Relaxed surfaces of Ru7IrO16 (Immm)

Miller indices refer to the conventional cell with roughly a = 6.4 Å, b = 6.4 Å, c = 12.6 Å. A slab's termination, or an adsorbate's site, needn't be the most stable one. Unless it was free, the lattice is the bulk crystal's, which may come from another functional.

A (001) slab (2 Ir, 32 O and 14 Ru atoms), relaxed in RPBE with the first 30 atoms held:
48
Lattice="6.4498 0 0 0 6.4456 0 0 0 25.4415" pbc="T T F"
O 3.225 1.374 6.039
O 0 1.852 6.026
O 0 4.593 6.026
O 3.225 5.072 6.039
Ru 0 0 6.099
Ru 3.225 3.223 6.115
Ru 3.225 0 7.415
Ru 0 3.223 7.407
O 1.26 0 7.55
O 5.19 0 7.55
O 1.962 3.223 7.561
O 4.488 3.223 7.561
Ir 0 0 9.113
O 3.225 1.255 9.113
O 0 1.98 9.113
Ru 3.225 3.223 9.113
O 0 4.466 9.113
O 3.225 5.19 9.113
O 1.253 0 10.691
Ru 3.225 0 10.679
O 5.197 0 10.691
Ru 0 3.223 10.694
O 1.972 3.223 10.685
O 4.477 3.223 10.685
Ru 3.225 3.223 12.247
Ru 0 0 12.265
O 3.225 1.252 12.256
O 0 1.97 12.257
O 0 4.475 12.257
O 3.225 5.193 12.256
O 1.245 0 13.834
Ru 3.225 0 13.779
O 5.205 0 13.834
Ru 0 3.223 13.785
O 1.976 3.223 13.835
O 4.473 3.223 13.835
O 3.225 1.26 15.36
O 0 1.968 15.362
O 0 4.478 15.362
O 3.225 5.185 15.36
Ru 0 0 15.524
Ir 3.225 3.223 15.503
Ru 3.225 0 16.809
Ru 0 3.223 16.795
O 1.377 0 16.89
O 5.073 0 16.89
O 1.855 3.223 16.979
O 4.595 3.223 16.979

A (001) slab (2 Ir, 32 O and 14 Ru atoms), relaxed in RPBE with the first 30 atoms held:
48
Lattice="6.4498 0 0 0 6.4456 0 0 0 25.4415" pbc="T T F"
O 1.858 3.223 5.946
O 4.592 3.223 5.946
O 1.376 0 6.034
O 5.074 0 6.034
Ru 3.225 0 6.11
Ru 0 3.223 6.118
Ru 0 0 7.408
Ir 3.225 3.223 7.435
O 3.225 1.261 7.562
O 0 1.967 7.553
O 0 4.479 7.553
O 3.225 5.185 7.562
O 1.253 0 9.114
Ru 3.225 0 9.123
O 5.197 0 9.114
Ru 0 3.223 9.108
O 1.972 3.223 9.12
O 4.478 3.223 9.12
Ru 0 0 10.676
O 3.225 1.252 10.685
O 0 1.97 10.685
Ru 3.225 3.223 10.694
O 0 4.475 10.685
O 3.225 5.193 10.685
Ru 0 3.223 12.247
O 1.253 0 12.25
Ru 3.225 0 12.262
O 5.197 0 12.25
O 1.972 3.223 12.256
O 4.477 3.223 12.256
Ir 0 0 13.791
O 3.225 1.244 13.833
O 0 1.987 13.836
Ru 3.225 3.223 13.79
O 0 4.458 13.836
O 3.225 5.202 13.833
O 1.258 0 15.368
O 5.191 0 15.368
O 1.962 3.223 15.358
O 4.488 3.223 15.358
Ru 3.225 0 15.515
Ru 0 3.223 15.528
Ru 0 0 16.818
Ru 3.225 3.223 16.802
O 3.225 1.375 16.884
O 0 1.851 16.901
O 0 4.595 16.901
O 3.225 5.071 16.884

A (001) slab with S added as an adsorbate (2 Ir, 32 O, 14 Ru and 1 S atoms), relaxed in RPBE with the first 30 atoms held:
49
Lattice="0 6.4456 0 -6.4498 0 0 0 0 25.4415" pbc="T T F"
O -3.225 1.374 6.039
O 0 1.852 6.026
O 0 4.593 6.026
O -3.225 5.072 6.039
Ru 0 0 6.099
Ru -3.225 3.223 6.115
Ru -3.225 0 7.415
Ru 0 3.223 7.407
O -5.19 0 7.55
O -1.26 0 7.55
O -4.488 3.223 7.561
O -1.962 3.223 7.561
Ir 0 0 9.113
O -3.225 1.255 9.113
O 0 1.98 9.113
Ru -3.225 3.223 9.113
O 0 4.466 9.113
O -3.225 5.19 9.113
O -5.197 0 10.691
Ru -3.225 0 10.679
O -1.253 0 10.691
O -4.477 3.223 10.685
O -1.972 3.223 10.685
Ru 0 3.223 10.694
Ru -3.225 3.223 12.247
Ru 0 0 12.265
O -3.225 1.252 12.256
O 0 1.97 12.257
O 0 4.475 12.257
O -3.225 5.193 12.256
O -5.191 0.004 13.836
O -1.225 0.026 13.847
O -4.496 3.207 13.801
O -1.995 3.201 13.825
Ru -0.028 3.239 13.8
Ru -3.202 6.441 13.817
O -3.184 5.112 15.338
O -3.249 1.222 15.363
O -0.033 2.021 15.387
Ir -3.303 3.144 15.416
O -0.038 4.519 15.382
Ru -6.388 0.06 15.502
O -1.32 0.154 16.824
Ru -6.411 3.3 16.837
O -4.588 3.171 16.891
Ru -3.118 6.185 16.942
O -4.978 6.371 16.878
O -2.037 3.255 17.067
S -2.526 4.426 18.229

A (001) slab with S added as an adsorbate (2 Ir, 32 O, 14 Ru and 1 S atoms), relaxed in RPBE with the first 30 atoms held:
49
Lattice="0 6.4456 0 -6.4498 0 0 0 0 25.4415" pbc="T T F"
O -4.592 3.223 5.946
O -1.858 3.223 5.946
O -5.074 0 6.034
O -1.376 0 6.034
Ru -3.225 0 6.11
Ru 0 3.223 6.118
Ru 0 0 7.408
Ir -3.225 3.223 7.435
O -3.225 1.261 7.562
O 0 1.967 7.553
O 0 4.479 7.553
O -3.225 5.185 7.562
O -5.197 0 9.114
Ru -3.225 0 9.123
O -1.253 0 9.114
O -4.478 3.223 9.12
O -1.972 3.223 9.12
Ru 0 3.223 9.108
Ru 0 0 10.676
O -3.225 1.252 10.685
O 0 1.97 10.685
Ru -3.225 3.223 10.694
O 0 4.475 10.685
O -3.225 5.193 10.685
Ru 0 3.223 12.247
O -5.197 0 12.25
Ru -3.225 0 12.262
O -1.253 0 12.25
O -4.477 3.223 12.256
O -1.972 3.223 12.256
Ir -0.018 0.029 13.801
O -3.255 1.219 13.848
O -6.421 2.003 13.824
Ru -3.211 3.188 13.827
O -6.435 4.491 13.813
O -3.229 5.183 13.839
O -1.87 3.163 15.327
O -5.252 0.043 15.404
O -1.299 0.054 15.382
O -4.451 3.243 15.359
Ru -6.338 3.321 15.427
Ru -3.285 6.377 15.494
O -3.382 1.314 16.809
O -6.416 4.602 16.842
Ru -2.943 3.105 16.928
O -3.134 4.965 16.861
Ru -0.097 6.421 16.86
O -6.434 2.039 17.077
S -1.187 2.446 18.207

A (001) slab with S added as an adsorbate (2 Ir, 32 O, 14 Ru and 1 S atoms), relaxed in RPBE with the first 30 atoms held:
49
Lattice="0 6.4456 0 -6.4498 0 0 0 0 25.4415" pbc="T T F"
O -4.592 3.223 5.946
O -1.858 3.223 5.946
O -5.074 0 6.034
O -1.376 0 6.034
Ru -3.225 0 6.11
Ru 0 3.223 6.118
Ru 0 0 7.408
Ir -3.225 3.223 7.435
O -3.225 1.261 7.562
O 0 1.967 7.553
O 0 4.479 7.553
O -3.225 5.185 7.562
O -5.197 0 9.114
Ru -3.225 0 9.123
O -1.253 0 9.114
O -4.478 3.223 9.12
O -1.972 3.223 9.12
Ru 0 3.223 9.108
Ru 0 0 10.676
O -3.225 1.252 10.685
O 0 1.97 10.685
Ru -3.225 3.223 10.694
O 0 4.475 10.685
O -3.225 5.193 10.685
Ru 0 3.223 12.247
O -5.197 0 12.25
Ru -3.225 0 12.262
O -1.253 0 12.25
O -4.477 3.223 12.256
O -1.972 3.223 12.256
Ir 0 0 13.779
O -3.225 1.243 13.839
O 0 1.985 13.82
O 0 4.461 13.82
O -3.225 5.202 13.839
Ru -3.225 3.223 13.857
O -5.195 0 15.339
O -1.254 0 15.339
O -4.519 3.223 15.368
O -1.932 3.223 15.368
Ru -3.225 0 15.458
Ru -0.001 3.223 15.487
Ru 0 0 16.8
O -3.225 1.372 16.761
O 0 1.848 16.828
O 0 4.598 16.828
O -3.225 5.074 16.761
Ru -3.226 3.223 16.99
S -3.232 3.223 19.106
